Relaxed structures from a DFT study of one Co atom on free-standing monolayer 1H-WSe2 with two neighbouring Se vacancies in the upper face

They can include metastable forms and reference structures, such as a clean host or a free molecule. Learned potentials proposed many of the starting structures, and made any amorphous part.

A slab (CoSe52W27, net moment 1 μB), relaxed in r2SCAN+rVV10:
80
Lattice="14.8463 8.5715 0 -14.8463 8.5715 0 0 0 17" pbc="T T F"
Co -13.906 9.113 5.968
Se -0.89 1.424 7.313
Se 0.788 15.66 7.314
Se 12.41 7.165 7.548
Se 2.42 1.397 7.622
Se -2.517 4.322 7.569
Se 0.826 4.266 7.589
Se -10.739 7.154 7.589
Se -0.836 7.165 7.639
Se 10.706 10.024 7.597
Se -0.814 12.83 7.595
Se 2.484 12.803 7.569
Se 5.787 12.837 7.639
Se -5.793 4.294 7.652
Se 4.124 4.262 7.697
Se 7.426 4.288 7.72
Se 2.481 7.117 7.678
Se 5.784 7.12 7.709
Se 9.095 7.147 7.677
Se -7.443 7.161 7.679
Se -4.15 7.17 7.671
Se -9.093 10.012 7.697
Se -5.788 10.021 7.71
Se -2.489 10.012 7.673
Se 0.822 9.979 7.652
Se 4.134 9.965 7.67
Se 7.426 9.982 7.673
Se -4.11 12.874 7.677
W 14.19 8.193 9.025
W -2.37 2.385 9.146
W 0.878 13.896 9.145
W 0.591 2.301 9.163
W -0.84 5.213 9.248
W -12.559 7.934 9.163
W 4.094 13.81 9.248
W 4.059 2.344 9.333
W -7.44 5.24 9.323
W -4.13 5.236 9.302
W 2.442 5.188 9.324
W -9.132 8.093 9.324
W -2.48 8.1 9.329
W 0.818 8.08 9.323
W 10.816 8.139 9.265
W 2.469 10.949 9.301
W 5.775 10.945 9.329
W -0.81 10.963 9.309
W 9.09 10.961 9.309
W -2.39 13.868 9.265
W 5.759 5.22 9.377
W 9.107 5.258 9.358
W -5.791 8.102 9.355
W 4.121 8.077 9.355
W 7.452 8.094 9.354
W -7.447 10.95 9.377
W -4.112 10.978 9.354
Se 12.684 7.323 10.832
Se 2.142 1.238 10.856
Se 0.725 4.138 10.909
Se -2.43 4.197 10.904
Se -10.902 7.131 10.909
Se 10.881 10.036 10.9
Se 2.419 12.94 10.903
Se -0.715 12.977 10.9
Se 4.062 4.228 11.014
Se -5.77 4.285 10.98
Se 7.44 4.296 11.032
Se -7.475 7.141 10.997
Se -4.121 7.125 10.995
Se -0.833 7.094 10.963
Se 2.447 7.099 10.997
Se 5.784 7.141 11.025
Se 9.181 7.191 10.984
Se -9.154 9.976 11.015
Se -5.77 10.011 11.025
Se -2.449 10.02 10.998
Se 0.826 10.004 10.98
Se 4.11 10.012 10.995
Se 7.453 10.012 10.998
Se -4.028 12.927 10.984
Se 5.727 12.875 10.963

A slab (CoSe52W27, net moment 3 μB), relaxed in r2SCAN+rVV10:
80
Lattice="14.8463 8.5715 0 -14.8463 8.5715 0 0 0 17" pbc="T T F"
Co -12.308 8.127 6.192
Se 0.683 15.604 7.021
Se -0.896 1.445 7.087
Se 2.422 1.558 7.257
Se 0.811 4.317 7.34
Se -10.609 7.075 7.279
Se 12.386 7.171 7.316
Se 2.479 12.791 7.317
Se -5.778 4.288 7.437
Se -2.511 4.304 7.363
Se -7.404 7.158 7.445
Se -0.838 7.174 7.424
Se -9.085 10.024 7.441
Se 0.821 9.977 7.428
Se 4.142 9.962 7.449
Se 10.72 10.026 7.382
Se -0.817 12.821 7.37
Se 5.809 12.809 7.407
Se 4.137 4.277 7.464
Se 7.433 4.294 7.493
Se 2.485 7.128 7.453
Se 5.791 7.125 7.49
Se 9.094 7.147 7.462
Se -4.134 7.163 7.457
Se -5.777 10.021 7.487
Se -2.486 10.011 7.456
Se 7.441 9.977 7.459
Se -4.108 12.876 7.455
W -12.598 7.995 8.822
W 14.183 8.206 8.77
W 0.607 2.326 8.879
W -2.348 2.353 8.936
W 0.888 13.903 8.898
W -0.837 5.221 9.031
W 4.089 13.778 8.992
W -2.387 13.875 9.038
W -7.435 5.24 9.094
W -4.123 5.231 9.092
W 2.445 5.193 9.087
W -9.109 8.112 9.066
W -5.779 8.1 9.134
W -2.475 8.104 9.118
W 0.823 8.084 9.103
W 4.125 8.076 9.134
W 7.455 8.092 9.142
W 10.814 8.14 9.051
W -10.793 10.899 9.075
W 5.785 10.941 9.11
W -7.448 10.952 9.141
W -4.107 10.982 9.135
W -0.805 10.964 9.09
W 2.47 10.953 9.07
W 9.1 10.958 9.099
W -5.736 13.828 9.138
W 5.768 5.222 9.153
Se -10.945 7.158 10.577
Se 12.696 7.332 10.6
Se -12.727 9.793 10.565
Se 0.735 4.133 10.667
Se -2.416 4.193 10.688
Se -0.825 7.098 10.749
Se 10.887 10.027 10.692
Se 2.424 12.95 10.664
Se 5.721 12.884 10.729
Se -0.706 12.989 10.667
Se 4.059 4.213 10.769
Se -5.772 4.289 10.764
Se -7.483 7.147 10.762
Se -4.116 7.126 10.783
Se 2.451 7.094 10.772
Se 5.784 7.137 10.808
Se 9.183 7.186 10.77
Se -9.164 9.97 10.767
Se -5.774 10.014 10.799
Se -2.445 10.027 10.783
Se 0.834 10.009 10.757
Se 4.11 10.015 10.77
Se 7.457 10.011 10.785
Se -7.406 12.86 10.807
Se -4.02 12.932 10.762

A slab (CoSe52W27, net moment 1 μB), relaxed in r2SCAN+rVV10:
80
Lattice="14.8463 8.5715 0 -14.8463 8.5715 0 0 0 17" pbc="T T F"
Co 0.953 0.554 5.943
Se -0.836 1.397 7.389
Se 0.793 15.721 7.385
Se 2.475 1.432 7.589
Se -2.5 4.271 7.641
Se 0.827 4.274 7.619
Se 12.379 7.148 7.552
Se -10.735 7.155 7.62
Se 10.72 10.018 7.641
Se -0.814 12.847 7.64
Se 2.447 12.845 7.64
Se -5.787 4.288 7.698
Se 4.134 4.284 7.711
Se 7.426 4.29 7.737
Se -4.136 7.15 7.712
Se 2.477 7.133 7.71
Se 5.778 7.138 7.737
Se 9.081 7.148 7.708
Se -7.433 7.153 7.71
Se -0.835 7.151 7.685
Se -9.072 10.013 7.711
Se -5.778 10.009 7.737
Se -2.481 10.006 7.713
Se 0.818 9.99 7.697
Se 4.123 9.989 7.712
Se 7.424 9.995 7.714
Se 5.773 12.848 7.685
Se -4.119 12.865 7.708
W -0.778 16.691 9.093
W -2.367 2.294 9.214
W 0.724 2.27 9.168
W -12.525 8.071 9.167
W 0.798 13.947 9.211
W 4.077 2.356 9.347
W -4.123 5.219 9.349
W -0.832 5.197 9.297
W 2.453 5.198 9.346
W -9.12 8.101 9.346
W 10.808 8.118 9.305
W 2.456 10.965 9.348
W 4.082 13.828 9.296
W -2.414 13.874 9.304
W -7.44 5.24 9.363
W 5.766 5.229 9.397
W 9.096 5.253 9.383
W -5.784 8.093 9.388
W -2.474 8.092 9.371
W 0.816 8.083 9.363
W 4.115 8.091 9.388
W 7.443 8.1 9.387
W -7.437 10.954 9.397
W -4.112 10.97 9.387
W -0.815 10.975 9.354
W 5.769 10.958 9.371
W 9.096 10.952 9.355
Se 2.227 1.29 10.928
Se 0.757 4.118 10.922
Se -2.423 4.161 10.94
Se -10.906 7.173 10.92
Se 12.616 7.285 10.927
Se 2.389 12.967 10.939
Se 4.076 4.24 11.032
Se -5.77 4.28 11.023
Se -7.474 7.145 11.03
Se -4.117 7.116 11.035
Se -0.827 7.084 11.006
Se 2.449 7.101 11.029
Se 9.161 7.181 11.016
Se -9.139 9.984 11.032
Se -2.452 10.016 11.037
Se 0.82 10.009 11.022
Se 4.103 10.023 11.035
Se 7.447 10.014 11.037
Se 10.868 10.002 10.959
Se -4.049 12.917 11.016
Se 5.718 12.888 11.006
Se -0.753 12.984 10.958
Se 7.435 4.295 11.057
Se 5.778 7.146 11.053
Se -5.771 10.006 11.053

A slab (CoSe52W27, net moment 3 μB), relaxed in r2SCAN+rVV10:
80
Lattice="14.8463 8.5715 0 -14.8463 8.5715 0 0 0 17" pbc="T T F"
Se 0.912 15.639 6.599
Se -0.865 1.387 6.841
Se -2.487 4.387 6.876
Se -10.709 7.169 6.934
Se -0.804 12.838 6.927
Se 2.492 12.812 6.914
Se -2.455 15.719 6.909
Se 2.432 1.417 6.967
Se 0.824 4.24 6.999
Se -5.781 4.29 7.002
Se 2.492 7.11 7.049
Se -7.43 7.17 7.014
Se -4.14 7.198 7.006
Se -0.812 7.169 7.003
Se -2.478 10.023 7.013
Se 0.841 9.982 7
Se 4.146 9.966 7.03
Se 7.442 9.988 7.046
Se 10.708 10.002 6.969
Se 5.796 12.838 6.985
Se -4.112 12.879 7.033
Se 4.118 4.262 7.078
Se 7.428 4.306 7.084
Se 5.796 7.127 7.084
Se 9.117 7.164 7.076
Se -9.098 10.03 7.053
Se -5.789 10.039 7.052
W -0.587 16.509 8.382
W -2.473 2.488 8.518
W -12.523 7.983 8.491
W 0.86 13.925 8.474
W 0.677 2.267 8.605
W -0.841 5.226 8.626
W -4.118 5.269 8.636
W 4.105 13.82 8.59
W -2.384 13.86 8.617
W 2.442 5.195 8.709
W -7.432 5.252 8.664
W -9.104 8.104 8.671
W -5.786 8.117 8.693
W -2.47 8.118 8.672
W 0.835 8.094 8.683
W 4.128 8.084 8.723
W 7.458 8.105 8.736
W 10.835 8.131 8.689
W -10.795 10.903 8.709
W -7.44 10.964 8.731
W -4.104 10.979 8.7
W -0.795 10.971 8.651
W 2.478 10.958 8.653
W 5.783 10.957 8.688
W 9.109 10.966 8.68
W -5.734 13.831 8.73
W 5.767 5.225 8.751
Co -1.321 0.967 9.917
Se -10.874 7.14 10.241
Se -0.703 12.971 10.242
Se 2.422 12.961 10.236
Se 0.73 4.154 10.302
Se -5.761 4.317 10.32
Se -2.462 4.29 10.28
Se -7.457 7.148 10.341
Se -0.825 7.123 10.32
Se -4.119 7.154 10.333
Se -12.614 9.803 10.263
Se -2.436 10.03 10.342
Se 0.837 10.019 10.332
Se 10.859 10.048 10.338
Se -4.019 12.911 10.34
Se 5.735 12.894 10.31
Se -2.19 15.802 10.314
Se 4.07 4.232 10.387
Se 2.453 7.114 10.369
Se 5.786 7.149 10.4
Se 9.171 7.181 10.375
Se -9.13 9.976 10.371
Se -5.762 10.016 10.371
Se 4.115 10.028 10.353
Se 7.455 10.035 10.366
Se -7.4 12.867 10.401

A slab (CoSe52W27, net moment 3 μB), relaxed in r2SCAN+rVV10:
80
Lattice="14.8463 8.5715 0 -14.8463 8.5715 0 0 0 17" pbc="T T F"
Se -0.946 1.532 6.628
Se 2.43 1.437 6.832
Se -2.554 4.422 6.809
Se -10.538 7.066 6.762
Se -5.796 4.318 6.936
Se 0.803 4.276 6.881
Se 12.357 7.21 6.939
Se 10.592 10.044 6.864
Se 2.529 12.775 6.881
Se 5.816 12.804 6.942
Se 0.911 15.658 6.869
Se 4.104 4.224 7.031
Se 2.46 7.101 7.01
Se 5.742 7.097 7.04
Se 9.02 7.14 6.992
Se -7.363 7.181 6.952
Se -4.133 7.235 6.967
Se -0.837 7.192 6.964
Se 4.119 9.937 6.997
Se -9.095 10.041 6.997
Se 0.82 9.998 6.998
Se 7.385 9.965 6.981
Se -5.776 10.075 7.033
Se -2.477 10.062 7.018
Se -4.104 12.924 7.037
Se -0.81 12.883 6.972
Se 7.407 4.303 7.055
Co 13.251 8.807 8.334
W 0.599 2.277 8.412
W -2.538 2.507 8.4
W -12.189 8.01 8.36
W -0.871 5.213 8.549
W 0.947 13.808 8.535
W 4.146 13.802 8.541
W 2.409 5.154 8.642
W -7.417 5.263 8.606
W -4.141 5.296 8.59
W -9.052 8.088 8.587
W 10.683 8.161 8.585
W -10.848 10.841 8.627
W 2.489 10.937 8.64
W 5.767 10.926 8.645
W 9.039 10.985 8.605
W 5.733 5.206 8.716
W 9.078 5.278 8.702
W -5.767 8.139 8.661
W -2.481 8.131 8.653
W 0.813 8.084 8.655
W 4.096 8.055 8.69
W 7.4 8.085 8.684
W -7.455 10.969 8.701
W -4.11 11.016 8.698
W -0.801 10.994 8.666
W -2.407 13.911 8.651
W 0.192 16.356 9.135
Se 0.683 4.084 10.19
Se -2.489 4.257 10.205
Se -10.748 7.124 10.194
Se 12.598 7.388 10.235
Se 10.792 10.086 10.203
Se 4.017 4.164 10.32
Se -5.777 4.319 10.268
Se -0.843 7.09 10.278
Se 2.421 7.064 10.325
Se -7.433 7.155 10.29
Se -4.122 7.16 10.31
Se 9.108 7.206 10.333
Se -12.987 9.586 10.251
Se -9.167 9.95 10.304
Se -5.775 10.034 10.35
Se -2.449 10.038 10.338
Se 0.836 10.002 10.32
Se 4.116 9.991 10.329
Se 7.43 10.021 10.316
Se 2.514 12.916 10.261
Se 5.766 12.875 10.256
Se -4.054 12.956 10.342
Se -0.722 12.98 10.282
Se 7.415 4.295 10.372
Se 5.745 7.125 10.366

A slab (CoSe52W27, net moment 3 μB), relaxed in r2SCAN+rVV10:
80
Lattice="14.8463 8.5715 0 -14.8463 8.5715 0 0 0 17" pbc="T T F"
Se -0.651 1.716 6.546
Se -2.811 15.344 6.61
Se 0.853 15.725 6.732
Se 10.649 10.054 6.796
Se -2.486 4.427 6.866
Se -5.784 4.318 7.006
Se 0.903 4.338 6.99
Se 8.913 7.057 6.962
Se -10.675 7.155 6.961
Se -0.811 7.191 7.047
Se -12.306 10.012 6.956
Se 7.388 9.974 7.023
Se -0.782 12.827 6.969
Se 2.476 12.843 6.97
Se 5.79 12.846 7.025
Se 4.135 4.269 7.115
Se 2.486 7.146 7.092
Se 5.73 7.111 7.112
Se -7.421 7.164 7.075
Se -4.136 7.189 7.073
Se -9.078 10.012 7.114
Se -5.8 9.991 7.124
Se -2.48 10.006 7.084
Se 0.832 9.993 7.059
Se 4.117 9.983 7.068
Se -7.469 12.815 7.122
Se -4.198 12.759 7.059
Co 12.636 8.816 7.181
W -2.343 2.487 8.373
W 14.33 8.287 8.435
W 0.758 2.31 8.518
W -12.449 8.018 8.517
W 10.638 8.003 8.475
W 0.863 13.965 8.534
W -0.813 5.215 8.629
W 9.089 10.95 8.619
W -2.442 13.791 8.582
W 4.107 13.831 8.639
W -7.421 5.237 8.702
W -4.095 5.226 8.665
W 2.479 5.227 8.748
W 9.053 5.237 8.726
W -9.102 8.086 8.731
W -2.464 8.099 8.739
W 0.831 8.101 8.741
W 7.422 8.082 8.721
W -0.799 10.979 8.708
W 2.468 10.978 8.705
W 5.775 10.952 8.707
W 5.754 5.216 8.795
W -5.784 8.086 8.769
W 4.108 8.103 8.768
W -10.773 10.916 8.754
W -7.443 10.932 8.801
W -4.127 10.934 8.771
Se 12.614 7.294 10.041
Se 10.905 9.968 10.075
Se 0.763 4.136 10.29
Se -5.737 4.241 10.324
Se -2.404 4.159 10.26
Se -10.87 7.139 10.303
Se -12.632 9.818 10.276
Se 7.482 10.021 10.344
Se 5.742 12.878 10.344
Se -0.747 13.016 10.264
Se 2.41 12.987 10.287
Se 4.077 4.239 10.444
Se -7.456 7.112 10.404
Se -4.102 7.093 10.388
Se -0.818 7.082 10.366
Se 2.454 7.13 10.426
Se 5.781 7.159 10.427
Se 9.142 7.173 10.352
Se -9.137 9.96 10.435
Se -2.432 10.018 10.409
Se 0.832 10.034 10.389
Se 4.118 10.047 10.396
Se -7.41 12.859 10.446
Se -4.05 12.918 10.352
Se -5.769 9.984 10.454

A slab (CoSe52W27, net moment 3 μB), relaxed in r2SCAN+rVV10:
80
Lattice="14.8463 8.5715 0 -14.8463 8.5715 0 0 0 17" pbc="T T F"
Se -2.744 15.527 6.642
Se -0.762 1.521 6.672
Se -2.491 4.418 6.779
Se 0.859 4.426 6.784
Se -10.596 7.079 6.764
Se 0.803 15.758 6.754
Se -5.751 4.261 6.934
Se 8.877 7.043 6.873
Se -0.827 7.224 6.929
Se 10.747 9.932 6.855
Se -12.349 9.987 6.856
Se 0.828 10.017 6.937
Se -4.203 12.8 6.942
Se -0.794 12.845 6.851
Se 2.488 12.837 6.855
Se 5.823 12.806 6.923
Se 4.116 4.236 6.998
Se -7.396 7.138 6.956
Se 5.723 7.101 7.016
Se -4.141 7.176 6.967
Se 2.486 7.171 6.962
Se -9.115 10.001 6.993
Se -5.819 9.995 6.999
Se -2.498 10.029 6.965
Se 4.133 9.981 6.955
Se 7.433 9.95 6.961
Se -7.49 12.801 7.024
Co 12.623 8.823 7.922
W 0.746 2.532 8.405
W -2.344 2.602 8.418
W -12.286 7.901 8.389
W 0.873 13.907 8.436
W -0.815 5.256 8.524
W 10.497 7.905 8.507
W -2.438 13.77 8.475
W 4.137 13.808 8.522
W -7.398 5.218 8.599
W -4.09 5.224 8.586
W 2.447 5.239 8.602
W 9.026 5.226 8.642
W -9.101 8.055 8.594
W -2.476 8.124 8.62
W 0.829 8.125 8.612
W -10.832 10.875 8.622
W 5.788 10.924 8.614
W 9.109 10.925 8.594
W -4.155 10.951 8.646
W -0.809 10.998 8.59
W 2.483 10.98 8.589
W -0.003 0.008 8.653
W 5.723 5.196 8.69
W -5.785 8.093 8.651
W 4.098 8.106 8.655
W 7.405 8.059 8.654
W -7.472 10.908 8.685
Se 12.721 7.354 9.809
Se -12.885 9.675 10.144
Se 10.895 9.959 10.081
Se 0.769 4.245 10.215
Se -2.393 4.265 10.249
Se -10.793 7.093 10.218
Se -0.821 7.14 10.248
Se -4.061 12.908 10.249
Se 5.761 12.856 10.236
Se -0.744 13.003 10.177
Se 2.439 12.968 10.187
Se 4.023 4.205 10.308
Se -5.737 4.252 10.254
Se -7.45 7.112 10.282
Se -4.108 7.123 10.28
Se 2.441 7.136 10.295
Se 5.732 7.132 10.33
Se -9.188 9.931 10.304
Se -5.786 9.985 10.336
Se -2.451 10.041 10.283
Se 0.829 10.047 10.264
Se 4.11 10.04 10.292
Se 7.465 10 10.283
Se -7.453 12.82 10.341
Se 9.045 7.099 10.358

A slab (CoSe52W27, net moment 3 μB), relaxed in r2SCAN+rVV10:
80
Lattice="14.8463 8.5715 0 -14.8463 8.5715 0 0 0 17" pbc="T T F"
Co -0.99 14.581 5.985
Se -0.88 1.454 7.337
Se 0.79 15.674 7.316
Se 2.448 1.427 7.546
Se -5.784 4.303 7.632
Se -2.506 4.316 7.553
Se 0.832 4.284 7.564
Se -10.714 7.163 7.563
Se -0.831 7.165 7.624
Se 12.458 7.196 7.564
Se 0.832 9.982 7.633
Se 10.707 10.035 7.573
Se 2.48 12.828 7.557
Se 5.792 12.85 7.62
Se -0.801 12.858 7.614
Se 4.123 4.262 7.679
Se 7.426 4.297 7.702
Se 2.486 7.127 7.656
Se 5.78 7.128 7.689
Se -7.427 7.17 7.653
Se -4.141 7.169 7.653
Se 9.087 7.153 7.657
Se -9.097 10.026 7.678
Se -5.784 10.031 7.693
Se -2.492 10.011 7.654
Se 4.132 9.982 7.655
Se 7.425 9.993 7.652
Se -4.103 12.891 7.667
W 14.241 8.24 9.042
W 0.65 2.293 9.122
W -2.38 2.377 9.134
W -12.535 8.001 9.112
W -0.834 5.212 9.233
W 10.795 8.156 9.248
W 4.099 13.823 9.229
W 0.89 13.923 9.152
W 4.036 2.337 9.312
W -4.12 5.237 9.286
W 2.448 5.202 9.302
W -7.431 5.252 9.301
W 9.107 5.267 9.342
W -9.112 8.102 9.298
W -5.783 8.107 9.335
W -2.476 8.104 9.311
W 0.826 8.086 9.304
W 4.119 8.088 9.335
W 7.448 8.102 9.333
W -0.808 10.948 9.29
W -4.106 10.99 9.338
W 2.466 10.968 9.287
W 5.777 10.96 9.31
W 9.092 10.97 9.289
W -2.402 13.875 9.28
W 5.761 5.226 9.358
W -7.445 10.962 9.359
Se 12.679 7.35 10.816
Se 0.741 4.137 10.878
Se -2.421 4.201 10.893
Se -0.825 7.097 10.944
Se -10.893 7.159 10.868
Se -12.696 9.81 10.852
Se 10.865 10.039 10.89
Se 5.734 12.891 10.942
Se -0.715 12.968 10.888
Se 2.435 12.958 10.9
Se 4.061 4.233 10.991
Se -5.766 4.294 10.961
Se 7.438 4.305 11.015
Se -7.466 7.15 10.978
Se -4.114 7.129 10.977
Se 2.451 7.108 10.98
Se 5.782 7.15 11.005
Se 9.174 7.203 10.968
Se -9.153 9.982 10.99
Se -5.767 10.018 11.005
Se -2.445 10.021 10.982
Se 0.829 10.007 10.964
Se 4.111 10.025 10.974
Se 7.452 10.023 10.977
Se -4.038 12.933 10.981

A slab (CoSe52W27, net moment 3 μB), relaxed in r2SCAN+rVV10:
80
Lattice="14.8463 8.5715 0 -14.8463 8.5715 0 0 0 17" pbc="T T F"
Se -0.965 1.585 6.705
Se 0.918 15.548 6.679
Se 2.404 1.43 6.829
Se -2.574 4.466 6.783
Se -10.644 7.104 6.824
Se 2.591 12.699 6.783
Se -5.811 4.328 6.927
Se 0.801 4.308 6.86
Se -7.417 7.182 6.937
Se -4.171 7.236 6.942
Se -0.852 7.193 6.923
Se 4.157 9.915 6.938
Se 0.824 9.966 6.931
Se 10.604 10.055 6.861
Se -0.864 12.792 6.856
Se 5.81 12.819 6.912
Se 4.106 4.257 6.976
Se 7.431 4.309 7.013
Se 2.472 7.112 6.953
Se 5.781 7.105 6.99
Se 9.095 7.163 6.971
Se -9.106 10.025 6.968
Se -2.505 10.029 6.967
Se 7.404 9.976 6.955
Se -5.793 10.065 6.993
Se -4.095 12.922 6.991
Se 12.538 7.266 7.074
W 0.646 2.341 8.407
W -2.579 2.586 8.404
W -12.406 8.014 8.394
W 0.929 13.65 8.396
W -0.884 5.239 8.526
Co 13.312 8.978 8.522
W 4.115 13.774 8.51
W 4.006 2.322 8.594
W 2.419 5.196 8.6
W -7.442 5.268 8.593
W -4.159 5.315 8.577
W -9.096 8.091 8.58
W -5.802 8.142 8.636
W -2.499 8.124 8.616
W 0.815 8.077 8.603
W 4.117 8.051 8.637
W 7.432 8.092 8.647
W 10.731 8.182 8.605
W 2.508 10.893 8.571
W 5.767 10.929 8.609
W -0.811 10.957 8.598
W 9.039 10.992 8.595
W -2.386 13.846 8.623
W 5.747 5.217 8.662
W 9.108 5.286 8.665
W -7.46 10.97 8.658
W -4.12 11.007 8.654
W -0.048 15.922 8.887
Se 2.148 1.264 10.143
Se 0.692 4.148 10.172
Se -2.498 4.312 10.21
Se -10.852 7.122 10.157
Se -0.844 7.112 10.244
Se 10.788 10.113 10.209
Se -0.706 12.916 10.23
Se 2.489 12.852 10.189
Se 5.74 12.872 10.233
Se 4.036 4.213 10.28
Se -5.796 4.331 10.256
Se 7.424 4.303 10.321
Se 2.434 7.087 10.283
Se 5.767 7.126 10.316
Se -7.473 7.161 10.277
Se -4.149 7.18 10.287
Se 9.13 7.207 10.311
Se 12.607 7.35 10.304
Se -9.174 9.974 10.273
Se -5.79 10.04 10.315
Se -2.456 10.028 10.291
Se 0.84 9.985 10.258
Se 4.122 9.973 10.281
Se 7.425 10.02 10.289
Se -4.049 12.934 10.31

A slab (CoSe52W27, net moment 3 μB), relaxed in r2SCAN+rVV10:
80
Lattice="14.8463 8.5715 0 -14.8463 8.5715 0 0 0 17" pbc="T T F"
Co 13.988 8.098 6.163
Se -0.873 1.646 7.022
Se 0.97 15.598 7.022
Se 12.259 7.101 7.24
Se 2.467 1.445 7.34
Se 0.853 4.322 7.384
Se -2.523 4.36 7.369
Se -10.695 7.181 7.383
Se -0.83 7.189 7.447
Se 10.695 10.061 7.362
Se -0.804 12.838 7.362
Se 2.495 12.812 7.37
Se 5.792 12.863 7.447
Se -5.792 4.324 7.457
Se 4.129 4.284 7.503
Se 7.42 4.306 7.522
Se 5.776 7.143 7.519
Se -7.427 7.183 7.486
Se -4.144 7.193 7.483
Se 2.488 7.152 7.486
Se 9.059 7.169 7.468
Se -9.091 10.038 7.503
Se -5.791 10.035 7.519
Se -2.488 10.025 7.478
Se 0.83 9.998 7.458
Se 4.138 9.99 7.483
Se 7.419 10.009 7.478
Se -4.127 12.865 7.468
W 14.242 8.246 8.688
W 0.661 2.294 8.902
W -2.382 2.387 8.916
W -12.546 8.027 8.902
W 0.859 13.922 8.917
W -0.834 5.23 9.047
W 10.803 8.183 9.027
W 4.094 13.839 9.047
W -2.378 13.87 9.027
W 4.037 2.353 9.128
W 2.456 5.226 9.129
W -7.435 5.265 9.133
W -4.127 5.258 9.111
W 9.107 5.28 9.149
W -9.112 8.119 9.129
W -2.472 8.12 9.14
W 0.823 8.104 9.133
W -0.805 10.991 9.103
W 2.471 10.973 9.112
W 5.776 10.975 9.14
W 9.096 10.983 9.103
W 5.764 5.241 9.186
W -5.786 8.122 9.17
W 4.122 8.104 9.17
W 7.444 8.119 9.159
W -7.445 10.976 9.186
W -4.112 10.992 9.159
Se 12.739 7.377 10.511
Se 2.141 1.257 10.649
Se 0.74 4.136 10.678
Se -2.42 4.201 10.694
Se -10.912 7.177 10.68
Se 10.889 10.045 10.683
Se -0.722 13.013 10.683
Se 2.41 12.98 10.694
Se 4.062 4.245 10.816
Se -5.765 4.301 10.785
Se 7.449 4.323 10.837
Se -4.112 7.145 10.807
Se -0.825 7.105 10.769
Se 2.449 7.126 10.812
Se -7.469 7.162 10.812
Se 5.787 7.163 10.837
Se 9.197 7.22 10.768
Se -9.157 10 10.816
Se -5.768 10.035 10.837
Se -2.441 10.045 10.801
Se 0.824 10.033 10.785
Se 4.112 10.042 10.807
Se 7.46 10.039 10.801
Se 5.722 12.909 10.77
Se -4.014 12.96 10.768
